Relaxed structures from a DFT study of an N dangling bond (backed by two Si) near the interface of Si3N4 on the polar faces of GaN

They can include metastable forms and reference structures, such as a clean host or a free molecule. Learned potentials proposed many of the starting structures, and made any amorphous part.

A reaction's end (Ga75H21N146Si50), relaxed in r2SCAN:
292
Lattice="11.4786 0 0 -0.4415 11.4701 0 -0.2932 -0.2245 23.9293" pbc="T T T"
H 7.248 10.359 0.03
N 10.152 1.255 0.514
N 0.025 6.63 0.538
N 9.177 4.399 0.688
N 1.677 0.438 0.845
N 6.98 1.97 0.801
N 3.827 2.717 0.832
N 0.758 3.566 0.829
N 6.127 4.985 0.754
N 2.156 8.863 0.823
N 10.524 9.646 0.775
N 4.293 11.096 0.786
N 3.052 5.782 0.86
N 8.298 7.361 0.915
N 5.257 8.087 0.886
N 7.407 10.412 1.026
Ga 8.824 2.513 1.273
Ga 10.125 7.847 1.332
Ga 9.225 10.99 1.311
Ga 0.397 1.685 1.371
Ga 5.624 3.23 1.423
Ga 10.954 4.883 1.408
Ga 7.846 5.573 1.445
Ga 4.744 6.277 1.402
Ga 1.773 7.035 1.355
Ga 0.826 10.188 1.377
Ga 6.491 0.209 1.48
Ga 3.358 0.903 1.454
Ga 2.562 4.095 1.452
Ga 6.996 8.615 1.546
Ga 3.902 9.335 1.488
N 0.35 1.748 3.349
N 8.769 2.504 3.258
N 10.961 4.832 3.333
N 1.687 7.093 3.344
N 10.101 7.85 3.302
N 9.212 10.939 3.302
N 6.526 0.216 3.4
N 3.467 0.952 3.404
N 5.656 3.256 3.353
N 2.567 4.006 3.399
N 7.869 5.554 3.369
N 4.811 6.319 3.375
N 3.904 9.368 3.408
N 0.808 10.127 3.356
N 6.994 8.619 3.456
Ga 1.673 0.452 3.989
Ga 10.086 1.235 3.99
Ga 7.005 2.003 3.989
Ga 3.888 2.736 4.027
Ga 0.799 3.515 3.999
Ga 9.204 4.276 3.975
Ga 6.101 5.04 4.014
Ga 3.019 5.811 3.976
Ga -0.059 6.606 4.009
Ga 8.348 7.342 4.008
Ga 2.112 8.864 4.017
Ga 10.524 9.648 3.972
Ga 7.456 10.427 4.006
Ga 5.225 8.086 4.053
Ga 4.329 11.159 4.06
N 7.002 1.99 5.938
N 9.21 4.275 5.925
N 3.019 5.807 5.941
N 8.339 7.346 5.95
N 10.524 9.649 5.933
N 1.684 0.458 5.96
N 10.086 1.228 5.952
N 3.9 2.746 5.973
N 0.807 3.514 5.953
N 6.111 5.032 5.952
N -0.07 6.585 5.956
N 5.223 8.097 5.986
N 2.126 8.877 5.965
N 7.447 10.418 5.955
N 4.34 11.162 5.997
Ga 6.555 0.207 6.606
Ga 3.441 0.968 6.623
Ga 0.376 1.734 6.622
Ga 8.762 2.497 6.591
Ga 5.666 3.249 6.599
Ga 2.573 4.028 6.6
Ga 10.976 4.792 6.588
Ga 7.881 5.555 6.56
Ga 4.78 6.301 6.597
Ga 1.708 7.087 6.591
Ga 10.099 7.88 6.599
Ga 7 8.626 6.575
Ga 3.89 9.371 6.611
Ga 0.804 10.151 6.621
Ga 9.212 10.913 6.608
N 8.757 2.498 8.538
N 5.665 3.239 8.544
N 10.99 4.791 8.538
N 7.878 5.566 8.495
N 4.788 6.289 8.542
N 1.717 7.088 8.531
N 10.108 7.905 8.547
N 6.996 8.628 8.516
N 3.891 9.358 8.548
N 6.546 0.195 8.561
N 3.445 0.968 8.575
N 0.387 1.729 8.593
N 2.577 4.019 8.556
N 0.815 10.148 8.59
N 9.213 10.91 8.567
Ga 9.204 4.303 9.129
Ga -0.055 6.602 9.138
Ga 8.334 7.355 9.12
Ga 5.233 8.083 9.141
Ga 10.085 1.227 9.197
Ga 6.992 1.98 9.192
Ga 3.895 2.751 9.221
Ga 0.832 3.515 9.242
Ga 6.128 5.019 9.16
Ga 3.013 5.801 9.2
Ga 2.133 8.859 9.223
Ga 7.443 10.397 9.19
Ga 4.316 11.141 9.18
Ga 1.705 0.442 9.284
Ga 10.544 9.68 9.285
N 8.347 7.375 11.033
N 10.064 1.241 11.134
N 9.199 4.34 11.05
N 6.144 4.984 11.108
N 3.008 5.801 11.143
N -0.057 6.634 11.055
N 5.248 8.046 11.074
N 4.279 11.092 11.113
N 6.994 1.96 11.155
N 3.897 2.755 11.172
N 0.83 3.526 11.237
N 2.148 8.831 11.177
N 7.431 10.393 11.155
N 1.716 0.426 11.261
N 10.555 9.741 11.316
Ga 6.478 0.154 11.718
Ga 8.776 2.564 11.698
Ga 10.963 4.867 11.654
Ga 7.873 5.623 11.72
Ga 4.799 6.251 11.708
Ga 10.094 7.895 11.733
Ga 7.001 8.585 11.704
Ga 5.669 3.215 11.779
Ga 1.678 7.049 11.817
Ga 3.934 9.281 11.754
Ga 3.488 0.962 11.868
Ga 0.352 1.71 11.853
Ga 2.607 4.052 11.928
Ga 9.128 10.998 11.873
Ga 0.932 10.101 12.013
H 3.742 1.107 13.443
H 0.21 1.517 13.389
N 6.111 -0.008 13.549
N 8.95 2.946 13.548
N 10.799 5.195 13.584
N 8.087 5.772 13.633
N 5.02 6.099 13.601
N 10.003 7.815 13.629
N 6.99 8.278 13.591
N 1.409 7.119 13.738
N 4.066 8.676 13.742
N 2.961 4.271 13.799
N 9.035 -0.017 13.929
N 5.589 3.127 13.864
H -0.009 4.53 14.003
N 1.575 9.806 13.954
H 6.562 3.377 14.082
Si 9.155 4.567 14.082
H 4.269 9.613 14.127
Si 8.407 7.417 14.153
Si 5.504 7.606 14.198
Si -0.211 6.831 14.266
Si 4.567 4.644 14.357
H 0.461 2.653 14.451
Si 2.391 8.327 14.483
H 9.336 10.957 14.48
Si 5.616 1.322 14.585
Si 6.97 11.161 14.62
Si 8.847 1.706 14.708
N 0.563 3.396 15.148
Si 0.904 10.589 15.25
N 7.271 1.363 15.281
Si 2.186 3.899 15.27
N 1.532 0.796 15.499
N 9.211 4.318 15.748
N 10.679 10.633 15.671
N 3.381 2.73 15.846
N 4.668 0.45 15.904
N 10.111 1.827 15.898
N 5.702 7.642 15.907
N 8.477 7.853 15.858
N 6.598 10.163 15.929
N -0.378 6.779 16.014
N 4.723 4.823 16.086
Si 10.625 3.451 16.171
N 2.813 8.03 16.169
Si -0.092 0.793 16.278
Si 3.031 1.167 16.277
H 9.055 5.107 16.361
N 1.965 5.245 16.402
Si 7.047 8.578 16.453
Si 9.815 7.576 16.9
Si 4.384 7.919 16.904
N 1.298 10.017 16.89
Si 5.282 10.854 16.925
Si 4.554 3.33 16.981
H 6.438 2.046 17.071
Si 3.462 5.383 17.205
Si 0.509 5.742 17.156
Si -0.356 10.187 17.297
N 4.253 9.569 17.53
N 11.082 4.202 17.61
Si 2.517 9.159 17.604
N 5.709 2.348 17.723
H 6.821 6.018 17.812
N 2.607 1.343 17.925
N 10.32 8.899 17.941
N -0.128 0.309 17.993
N 9.403 6.422 18.085
N 4.076 6.689 18.104
N 6.862 0.105 18.177
N 3.517 3.991 18.199
N 7.088 8.755 18.164
H 2.057 0.605 18.338
H 8.754 2.127 18.599
N 0.607 6.734 18.593
Si 7.928 5.974 18.781
Si 2.687 2.723 18.934
Si 7.381 10.348 18.898
Si 10.065 3.872 19.045
N 9.644 2.193 19.086
Si 5.93 1.257 19.159
N 8.358 4.411 19.331
N 2.11 8.84 19.336
Si 10.372 0.68 19.41
Si 10.564 6.503 19.377
N 8.995 10.661 19.471
Si 10.112 9.286 19.646
Si 6.515 8.116 19.738
Si 4.284 6.274 19.831
Si 1.608 7.259 19.942
N 4.994 -0.078 19.964
N 1.315 3.029 19.952
N 3.815 2.288 20.131
N 10.929 4.963 20.073
N 5.43 4.893 20.181
N 7.496 6.828 20.235
N 2.572 5.855 20.275
N 9.888 7.76 20.325
N 4.903 7.913 20.282
N 6.661 9.742 20.342
N 6.403 2.466 20.37
Si 7.121 4.026 20.433
N 2.157 0.311 20.504
Si 1.129 4.644 20.608
N -0.027 9.88 20.603
Si 1.718 10.057 20.583
Si 3.788 0.725 20.8
Si 4.903 3.354 20.754
Si 4.806 9.722 20.824
Si 1.134 1.594 21.029
N 11.007 0.955 21.087
H -0.389 10.707 21.101
Si 8.677 7.339 21.478
H 0.159 8.219 21.523
N 0.701 7.354 21.562
N 3.133 9.867 21.681
Si 7.304 10.108 21.956
N 8.512 0.119 22.22
N 7.36 4.282 22.182
N 0.772 4.81 22.32
N 4.526 3.622 22.421
N 9.549 5.991 22.358
N 8.135 8.651 22.362
N 5.525 10.115 22.429
N 4.091 0.933 22.484
Si 9.752 1.178 22.473
N 1.672 2.287 22.529
N 10.113 2.995 22.53
H 5.492 6.134 22.562
Si -0.168 6.218 22.637
Si 8.977 4.364 22.827
Si 5.783 4.734 22.923
Si 3.411 2.398 23.032
Si 0.361 3.327 23.029
Si 4.05 10.806 22.952
H 6.655 1.671 23.707
H 1.922 8.637 23.73
H 10.15 9.413 23.682
H 7.948 7.34 23.833
H 5.008 7.933 23.796

A reaction's end (Ga75H21N146Si50), relaxed in r2SCAN:
292
Lattice="11.4786 0 0 -0.4415 11.4701 0 -0.2932 -0.2245 23.9293" pbc="T T T"
H 7.223 10.363 0.028
N 10.138 1.242 0.487
N 0.019 6.626 0.536
N 9.165 4.402 0.689
N 1.672 0.437 0.848
N 6.962 1.989 0.83
N 0.748 3.563 0.833
N 6.108 4.988 0.774
N 2.152 8.861 0.833
N 10.52 9.641 0.782
N 4.287 11.1 0.788
N 3.819 2.715 0.85
N 3.043 5.778 0.862
N 8.287 7.36 0.922
N 5.248 8.084 0.896
N 7.397 10.415 1.021
Ga 8.723 2.486 1.248
Ga 10.117 7.845 1.339
Ga 9.212 10.986 1.315
Ga 0.378 1.677 1.368
Ga 5.668 3.18 1.438
Ga 10.935 4.869 1.417
Ga 4.731 6.275 1.424
Ga 1.768 7.033 1.363
Ga 0.821 10.187 1.386
Ga 6.518 0.289 1.452
Ga 3.355 0.899 1.471
Ga 2.559 4.09 1.466
Ga 7.835 5.568 1.458
Ga 3.903 9.345 1.496
Ga 6.986 8.626 1.552
N 0.345 1.744 3.347
N 8.782 2.507 3.279
N 10.955 4.834 3.338
N 1.681 7.092 3.349
N 10.095 7.849 3.306
N 9.207 10.938 3.304
N 6.519 0.202 3.409
N 3.461 0.952 3.416
N 5.634 3.27 3.389
N 2.555 4.007 3.409
N 7.861 5.553 3.379
N 4.801 6.323 3.389
N 3.896 9.369 3.414
N 0.802 10.126 3.362
N 6.99 8.617 3.461
Ga 1.667 0.452 3.993
Ga 10.077 1.239 3.993
Ga 7.001 2.001 3.962
Ga 3.883 2.739 4.037
Ga 0.789 3.511 4.001
Ga 9.197 4.268 3.981
Ga 6.09 5.039 4.026
Ga 3.01 5.81 3.985
Ga -0.065 6.604 4.012
Ga 8.34 7.34 4.011
Ga 2.109 8.865 4.021
Ga 10.517 9.649 3.973
Ga 7.445 10.432 4.006
Ga 5.219 8.09 4.058
Ga 4.334 11.161 4.061
N 6.998 1.99 5.936
N 9.207 4.278 5.935
N 3.014 5.807 5.95
N 10.521 9.648 5.936
N 1.679 0.458 5.966
N 10.085 1.225 5.96
N 3.891 2.745 5.986
N 0.801 3.513 5.957
N 6.107 5.037 5.967
N -0.074 6.584 5.961
N 8.336 7.347 5.955
N 5.219 8.098 5.993
N 2.122 8.877 5.97
N 7.445 10.416 5.961
N 4.334 11.162 6.004
Ga 6.552 0.211 6.599
Ga 3.437 0.966 6.625
Ga 0.371 1.733 6.624
Ga 8.755 2.495 6.585
Ga 5.665 3.246 6.593
Ga 2.567 4.026 6.603
Ga 10.971 4.791 6.59
Ga 7.878 5.556 6.563
Ga 4.776 6.303 6.601
Ga 1.704 7.087 6.592
Ga 10.095 7.879 6.598
Ga 6.997 8.627 6.575
Ga 3.886 9.373 6.613
Ga 0.8 10.152 6.62
Ga 9.208 10.912 6.608
N 8.756 2.498 8.54
N 5.663 3.238 8.546
N 10.989 4.791 8.544
N 7.877 5.567 8.501
N 4.785 6.29 8.548
N 1.714 7.089 8.535
N 10.106 7.905 8.55
N 6.994 8.627 8.521
N 6.544 0.195 8.563
N 3.442 0.967 8.581
N 0.386 1.728 8.599
N 2.574 4.02 8.561
N 3.889 9.358 8.553
N 0.814 10.149 8.593
N 9.211 10.909 8.571
Ga 9.202 4.302 9.127
Ga -0.057 6.601 9.136
Ga 8.332 7.355 9.12
Ga 5.232 8.084 9.139
Ga 10.084 1.228 9.193
Ga 6.99 1.979 9.187
Ga 3.894 2.751 9.217
Ga 0.83 3.514 9.241
Ga 6.126 5.018 9.155
Ga 3.011 5.801 9.198
Ga 2.131 8.859 9.22
Ga 7.441 10.398 9.186
Ga 4.316 11.142 9.178
Ga 1.704 0.443 9.284
Ga 10.543 9.68 9.281
N 8.348 7.376 11.036
N 10.065 1.242 11.135
N 9.199 4.34 11.052
N 6.144 4.984 11.108
N 3.008 5.8 11.145
N -0.057 6.634 11.056
N 5.249 8.046 11.077
N 4.279 11.093 11.116
N 6.995 1.959 11.156
N 3.897 2.755 11.173
N 0.831 3.526 11.241
N 2.148 8.831 11.178
N 7.431 10.393 11.156
N 1.718 0.427 11.268
N 10.556 9.741 11.317
Ga 10.963 4.866 11.648
Ga 6.479 0.154 11.715
Ga 8.775 2.563 11.694
Ga 7.874 5.622 11.715
Ga 4.8 6.251 11.702
Ga 10.095 7.896 11.73
Ga 7.003 8.586 11.701
Ga 3.934 9.281 11.747
Ga 5.67 3.215 11.769
Ga 1.679 7.049 11.811
Ga 3.491 0.963 11.867
Ga 0.352 1.71 11.852
Ga 2.608 4.051 11.922
Ga 9.13 10.998 11.863
Ga 0.932 10.102 12.006
H 3.761 1.114 13.445
H 0.207 1.522 13.39
N 8.95 2.946 13.547
N 6.116 -0.007 13.551
N 10.802 5.193 13.582
N 8.089 5.771 13.633
N 5.023 6.098 13.598
N 10.008 7.813 13.629
N 6.995 8.279 13.592
N 1.414 7.115 13.736
N 4.069 8.674 13.743
N 2.968 4.265 13.798
N 9.037 -0.015 13.93
N 5.595 3.128 13.865
H -0.004 4.529 13.995
N 1.579 9.803 13.955
H 6.569 3.38 14.075
Si 9.159 4.567 14.077
Si 8.411 7.415 14.148
H 4.271 9.612 14.121
Si 5.507 7.606 14.191
Si 4.574 4.642 14.349
Si -0.206 6.828 14.259
H 0.464 2.653 14.443
Si 2.393 8.325 14.477
H 9.338 10.959 14.477
Si 5.623 1.327 14.579
Si 6.974 11.163 14.619
Si 8.849 1.705 14.704
N 0.569 3.39 15.147
Si 0.906 10.588 15.246
N 7.274 1.365 15.286
Si 2.192 3.895 15.264
N 1.536 0.797 15.493
N 9.218 4.321 15.745
N 10.683 10.635 15.671
N 4.678 0.461 15.91
N 10.112 1.828 15.898
N 3.391 2.73 15.852
N 5.705 7.639 15.903
N 8.483 7.849 15.858
N 6.605 10.16 15.928
N -0.367 6.778 16.009
N 4.73 4.825 16.083
Si 10.629 3.449 16.164
N 2.812 8.024 16.169
Si -0.09 0.795 16.274
Si 3.035 1.164 16.266
H 9.075 5.119 16.35
N 1.968 5.239 16.399
Si 7.052 8.574 16.448
Si 9.831 7.58 16.889
Si 4.386 7.92 16.895
N 1.302 10.021 16.889
Si 5.282 10.846 16.91
Si 4.565 3.338 16.977
H 6.481 2.094 17.127
Si 3.464 5.384 17.195
Si 0.513 5.738 17.152
Si -0.352 10.193 17.296
N 4.253 9.566 17.524
N 11.085 4.193 17.608
Si 2.517 9.155 17.599
N 5.735 2.39 17.764
H 6.837 6.03 17.782
N 2.61 1.332 17.915
N 10.331 8.899 17.935
N -0.125 0.315 17.993
N 9.426 6.422 18.075
N 4.082 6.685 18.096
N 6.828 0.102 18.176
N 3.526 3.996 18.199
N 7.088 8.748 18.161
H 2.032 0.609 18.316
H 8.766 2.121 18.552
N 0.62 6.724 18.594
Si 7.947 5.991 18.746
Si 2.722 2.707 18.921
Si 7.365 10.348 18.895
Si 10.057 3.869 19.038
Si 5.829 1.226 19.129
N 9.63 2.192 19.084
N 8.346 4.422 19.315
N 2.113 8.839 19.335
Si 10.367 0.681 19.411
Si 10.578 6.494 19.38
N 8.987 10.66 19.45
Si 10.106 9.285 19.636
Si 6.517 8.107 19.734
Si 4.272 6.279 19.813
Si 1.611 7.259 19.944
N 4.994 -0.116 19.977
N 3.966 2.219 20.017
N 1.403 3.029 19.986
N 5.44 4.854 20.148
N 10.939 4.944 20.067
N 7.494 6.803 20.225
N 2.584 5.857 20.279
N 9.885 7.755 20.312
N 4.907 7.89 20.287
N 6.654 9.729 20.338
N 6.475 2.444 20.448
N 2.156 0.318 20.491
Si 7.112 4.173 20.45
Si 1.143 4.64 20.617
N -0.031 9.884 20.592
Si 1.713 10.056 20.58
Si 3.786 0.689 20.808
Si 4.87 3.371 20.788
Si 4.802 9.696 20.841
Si 1.132 1.588 21.04
N 11.006 0.963 21.08
H -0.395 10.708 21.095
H 6.863 1.942 21.256
Si 8.686 7.341 21.478
H 0.155 8.209 21.514
N 0.696 7.344 21.551
N 3.13 9.878 21.677
Si 7.302 10.121 21.949
N 8.479 0.163 22.132
N 7.343 4.304 22.186
N 0.773 4.804 22.32
N 9.547 5.988 22.348
N 8.144 8.666 22.34
N 4.481 3.628 22.416
N 5.521 10.109 22.425
N 4.088 0.941 22.472
Si 9.734 1.183 22.495
N 1.664 2.275 22.541
N 10.102 3 22.525
H 5.454 6.103 22.547
Si -0.168 6.213 22.648
Si 8.972 4.365 22.847
Si 0.351 3.323 23.038
Si 5.761 4.723 22.969
Si 4.059 10.816 22.972
Si 3.393 2.379 23.07
H 1.918 8.639 23.741
H 10.153 9.41 23.689
H 7.937 7.323 23.84
H 4.996 7.923 23.806

A reaction's end (Ga75H21N146Si50), relaxed in r2SCAN:
292
Lattice="11.4786 0 0 -0.4415 11.4701 0 -0.2932 -0.2245 23.9293" pbc="T T T"
H 7.245 10.301 0.021
N 10.16 1.232 0.443
N 0.033 6.63 0.543
N 9.183 4.405 0.685
N 1.686 0.433 0.838
N 6.993 1.967 0.795
N 3.839 2.715 0.838
N 0.762 3.567 0.836
N 6.132 4.981 0.763
N 2.167 8.858 0.829
N 10.539 9.636 0.781
N 4.302 11.092 0.78
N 3.058 5.777 0.862
N 8.304 7.356 0.925
N 5.265 8.079 0.891
N 7.418 10.405 1.01
Ga 8.738 2.499 1.25
Ga 10.135 7.84 1.346
Ga 9.233 10.973 1.315
Ga 6.529 0.274 1.446
Ga 0.403 1.68 1.357
Ga 5.692 3.172 1.407
Ga 10.951 4.875 1.418
Ga 4.752 6.262 1.412
Ga 1.784 7.03 1.363
Ga 0.842 10.184 1.384
Ga 3.372 0.902 1.453
Ga 2.583 4.087 1.463
Ga 7.846 5.561 1.459
Ga 3.917 9.339 1.49
Ga 6.999 8.615 1.557
N 0.356 1.742 3.335
N 8.796 2.505 3.268
N 10.967 4.833 3.338
N 1.693 7.091 3.349
N 10.106 7.848 3.308
N 9.22 10.939 3.295
N 6.533 0.198 3.399
N 3.474 0.949 3.403
N 5.654 3.261 3.367
N 2.57 4.003 3.405
N 7.875 5.55 3.379
N 4.815 6.318 3.382
N 3.909 9.365 3.409
N 0.815 10.124 3.358
N 7.002 8.614 3.461
Ga 1.681 0.451 3.986
Ga 10.092 1.238 3.989
Ga 7.012 1.997 3.958
Ga 3.901 2.735 4.026
Ga 0.803 3.51 3.996
Ga 9.211 4.268 3.98
Ga 6.102 5.031 4.018
Ga 3.024 5.808 3.981
Ga -0.052 6.603 4.014
Ga 8.352 7.336 4.014
Ga 2.121 8.863 4.019
Ga 10.531 9.648 3.973
Ga 7.456 10.429 4.004
Ga 5.229 8.084 4.055
Ga 4.344 11.158 4.053
N 7.007 1.988 5.929
N 9.215 4.275 5.932
N 3.022 5.806 5.946
N 10.528 9.648 5.933
N 1.687 0.458 5.959
N 10.093 1.224 5.954
N 3.902 2.744 5.976
N 0.809 3.511 5.952
N 6.115 5.033 5.96
N -0.066 6.583 5.961
N 8.343 7.345 5.955
N 5.226 8.096 5.989
N 2.13 8.876 5.968
N 7.454 10.415 5.956
N 4.343 11.16 5.997
Ga 6.56 0.209 6.597
Ga 3.446 0.966 6.62
Ga 0.38 1.732 6.622
Ga 8.763 2.493 6.584
Ga 5.673 3.244 6.591
Ga 2.576 4.024 6.598
Ga 10.98 4.789 6.589
Ga 7.884 5.554 6.562
Ga 4.784 6.3 6.598
Ga 1.712 7.086 6.592
Ga 10.103 7.879 6.599
Ga 7.004 8.626 6.574
Ga 3.894 9.372 6.61
Ga 0.808 10.152 6.619
Ga 9.216 10.912 6.608
N 8.759 2.498 8.537
N 5.667 3.238 8.542
N 10.993 4.791 8.541
N 7.88 5.566 8.499
N 4.788 6.289 8.545
N 1.718 7.09 8.534
N 10.11 7.905 8.549
N 6.997 8.628 8.518
N 3.892 9.358 8.549
N 6.548 0.195 8.558
N 3.445 0.968 8.575
N 0.389 1.729 8.595
N 2.577 4.02 8.557
N 0.817 10.15 8.591
N 9.215 10.91 8.568
Ga 9.205 4.302 9.127
Ga -0.054 6.602 9.137
Ga 8.335 7.355 9.12
Ga 5.234 8.083 9.139
Ga 10.087 1.228 9.194
Ga 6.993 1.98 9.187
Ga 3.898 2.751 9.215
Ga 0.833 3.515 9.241
Ga 6.129 5.018 9.155
Ga 3.013 5.801 9.198
Ga 2.134 8.86 9.221
Ga 7.444 10.398 9.186
Ga 4.318 11.142 9.174
Ga 1.707 0.444 9.283
Ga 10.546 9.681 9.283
N 8.346 7.378 11.034
N 10.064 1.243 11.134
N 9.199 4.341 11.051
N 6.142 4.986 11.106
N 3.006 5.802 11.143
N -0.058 6.636 11.057
N 5.246 8.047 11.075
N 4.278 11.094 11.11
N 6.994 1.961 11.155
N 3.896 2.758 11.17
N 0.828 3.528 11.238
N 2.146 8.833 11.178
N 7.43 10.394 11.154
N 1.719 0.429 11.266
N 10.555 9.743 11.316
Ga 6.477 0.155 11.713
Ga 8.774 2.565 11.697
Ga 10.961 4.868 11.652
Ga 7.872 5.623 11.714
Ga 4.798 6.252 11.703
Ga 10.093 7.898 11.731
Ga 6.999 8.587 11.702
Ga 3.933 9.283 11.749
Ga 5.669 3.218 11.774
Ga 1.676 7.051 11.815
Ga 3.491 0.965 11.862
Ga 0.351 1.712 11.853
Ga 2.604 4.053 11.923
Ga 9.128 11 11.867
Ga 0.93 10.104 12.009
H 3.769 1.12 13.444
H 0.208 1.519 13.39
N 6.103 -0.012 13.545
N 8.947 2.948 13.549
N 10.794 5.198 13.585
N 8.082 5.774 13.631
N 5.013 6.099 13.6
N 9.998 7.818 13.629
N 6.984 8.28 13.591
N 1.403 7.123 13.738
N 4.06 8.678 13.742
N 2.952 4.271 13.797
N 9.026 -0.011 13.931
N 5.58 3.13 13.862
H -0.014 4.533 14.003
N 1.568 9.811 13.958
H 6.551 3.379 14.085
Si 9.15 4.57 14.08
Si 8.402 7.417 14.148
H 4.264 9.615 14.123
Si 5.496 7.607 14.193
Si -0.217 6.834 14.264
Si 4.558 4.645 14.354
H 0.447 2.655 14.45
Si 2.385 8.332 14.48
H 9.325 10.961 14.479
Si 5.595 1.321 14.57
Si 6.96 11.167 14.616
Si 8.835 1.709 14.708
N 0.551 3.394 15.15
N 7.255 1.367 15.275
Si 2.175 3.899 15.265
Si 0.894 10.592 15.252
N 1.52 0.8 15.504
N 9.204 4.324 15.747
N 10.669 10.638 15.677
N 3.368 2.731 15.846
N 4.655 0.449 15.901
N 10.095 1.83 15.908
N 5.694 7.642 15.905
N 8.47 7.854 15.855
N 6.59 10.167 15.926
N -0.386 6.784 16.014
N 4.711 4.825 16.085
Si 10.613 3.454 16.172
N 2.805 8.035 16.169
Si -0.104 0.798 16.28
Si 3.02 1.169 16.278
H 9.044 5.113 16.359
N 1.954 5.248 16.396
Si 7.039 8.581 16.441
Si 9.806 7.579 16.897
Si 4.376 7.92 16.9
N 1.289 10.022 16.895
Si 5.272 10.857 16.917
Si 4.539 3.333 16.978
H 6.423 2.051 17.061
Si 3.449 5.386 17.201
Si 0.502 5.746 17.152
Si -0.363 10.191 17.298
N 4.249 9.57 17.53
N 11.074 4.202 17.613
Si 2.511 9.161 17.602
N 5.697 2.352 17.717
H 6.812 6.038 17.838
N 2.594 1.343 17.926
N 10.304 8.909 17.941
N -0.144 0.31 18.003
N 9.398 6.428 18.088
N 4.065 6.69 18.1
N 6.855 0.112 18.172
N 3.497 3.993 18.196
N 7.087 8.759 18.154
H 2.051 0.6 18.34
H 8.745 2.131 18.648
N 0.607 6.74 18.588
Si 7.928 5.983 18.795
Si 2.672 2.723 18.934
Si 7.373 10.353 18.881
N 9.644 2.197 19.12
Si 10.063 3.878 19.051
Si 5.916 1.267 19.15
N 8.356 4.418 19.336
N 2.109 8.843 19.337
Si 10.363 0.678 19.419
Si 10.568 6.504 19.372
N 8.98 10.664 19.505
Si 10.112 9.289 19.645
Si 6.504 8.118 19.72
Si 4.278 6.269 19.825
Si 1.607 7.261 19.942
N 4.978 -0.072 19.952
N 1.298 3.02 19.963
N 3.812 2.294 20.121
N 10.929 4.97 20.076
N 5.429 4.894 20.167
N 7.5 6.853 20.248
N 2.567 5.853 20.272
N 9.901 7.763 20.319
N 4.896 7.916 20.273
N 6.641 9.747 20.318
N 6.401 2.466 20.368
Si 7.117 4.03 20.437
N 2.143 0.313 20.509
Si 1.125 4.646 20.612
N -0.027 9.882 20.599
Si 1.719 10.057 20.585
Si 3.777 0.734 20.796
Si 4.896 3.361 20.755
Si 4.782 9.73 20.804
N 10.989 0.93 21.136
Si 1.131 1.592 21.055
H -0.387 10.696 21.115
Si 8.696 7.366 21.471
H 0.166 8.227 21.522
N 0.707 7.363 21.563
N 3.139 9.87 21.678
Si 7.261 10.089 21.918
N 8.364 0.281 22.147
N 7.365 4.296 22.175
N 0.775 4.825 22.322
N 8.207 8.741 22.321
N 4.518 3.632 22.414
N 9.548 6.022 22.364
N 5.531 10.142 22.406
H 7.563 0.82 22.499
N 4.079 0.935 22.473
Si 9.804 1.255 22.5
N 1.676 2.296 22.538
N 10.121 3.03 22.52
H 5.496 6.117 22.563
Si -0.161 6.234 22.65
Si 8.97 4.392 22.838
Si 5.787 4.719 22.943
Si 3.429 2.402 23.046
Si 0.381 3.348 23.043
Si 4.052 10.823 22.96
H 1.932 8.631 23.736
H 10.174 9.396 23.689
H 7.956 7.285 23.844
H 5.01 7.91 23.801
